Relaxed structures: MoSeS on MoTeS

In the stack, the two sheets are strained by up to about 3% to share a cell.

The stack (Mo25S25Se13Te12), relaxed in r2SCAN+rVV10:
75
Lattice="11.6494 0 0 -5.8247 10.0887 0 0 0 23.9251" pbc="T T F"
Te 1.941 0 7.003
Te 7.766 0 7.003
Te -0.971 1.681 7.003
Te 4.854 1.681 7.003
Te 1.942 3.363 7.003
Te 7.766 3.363 7.003
Te -0.971 5.044 7.004
Te 4.854 5.045 7.003
Te -3.883 6.726 7.003
Te 1.942 6.726 7.004
Te -0.971 8.407 7.003
Te 4.854 8.407 7.003
Mo -0.001 0 8.889
Mo 5.824 0.001 8.89
Mo 2.912 1.683 8.889
Mo 8.736 1.681 8.889
Mo 0 3.363 8.89
Mo 5.825 3.363 8.889
Mo -2.911 5.044 8.89
Mo 2.913 5.045 8.891
Mo 0 6.726 8.891
Mo 5.825 6.725 8.889
Mo -2.912 8.408 8.889
Mo 2.911 8.407 8.89
S 1.94 0.004 10.349
S 4.854 1.684 10.358
S 10.674 1.68 10.354
S 1.939 3.364 10.357
S 7.767 3.362 10.359
S -0.971 5.045 10.359
S 4.856 5.042 10.358
S -3.879 6.726 10.352
S 1.942 6.724 10.359
S -0.969 8.411 10.357
S 4.854 8.403 10.35
S 1.94 10.087 10.358
S 5.24 0.425 13.704
S 8.377 1.207 13.704
S -0.134 1.983 13.709
S 3.001 2.755 13.705
S 6.133 3.533 13.704
S -2.379 4.31 13.703
S 0.759 5.085 13.704
S 3.892 5.863 13.704
S 7.026 6.637 13.71
S -1.484 7.41 13.706
S 1.654 8.19 13.705
S 4.79 8.969 13.713
S -3.721 9.738 13.715
Mo 0.31 0.171 15.234
Mo 3.448 0.946 15.232
Mo 6.583 1.722 15.23
Mo 9.719 2.499 15.231
Mo 1.208 3.275 15.232
Mo 4.343 4.051 15.231
Mo 7.478 4.826 15.231
Mo -1.034 5.601 15.231
Mo 2.102 6.379 15.231
Mo 5.237 7.155 15.233
Mo -3.275 7.929 15.233
Mo -0.139 8.706 15.231
Mo 2.998 9.484 15.232
Se 5.238 0.429 16.927
Se 8.375 1.205 16.928
Se -0.138 1.981 16.928
Se 2.998 2.757 16.927
Se 6.135 3.533 16.928
Se -2.378 4.309 16.927
Se 0.758 5.085 16.928
Se 3.894 5.861 16.928
Se 7.031 6.637 16.928
Se -1.482 7.413 16.928
Se 1.654 8.19 16.928
Se 4.791 8.966 16.928
Se -3.723 9.741 16.929
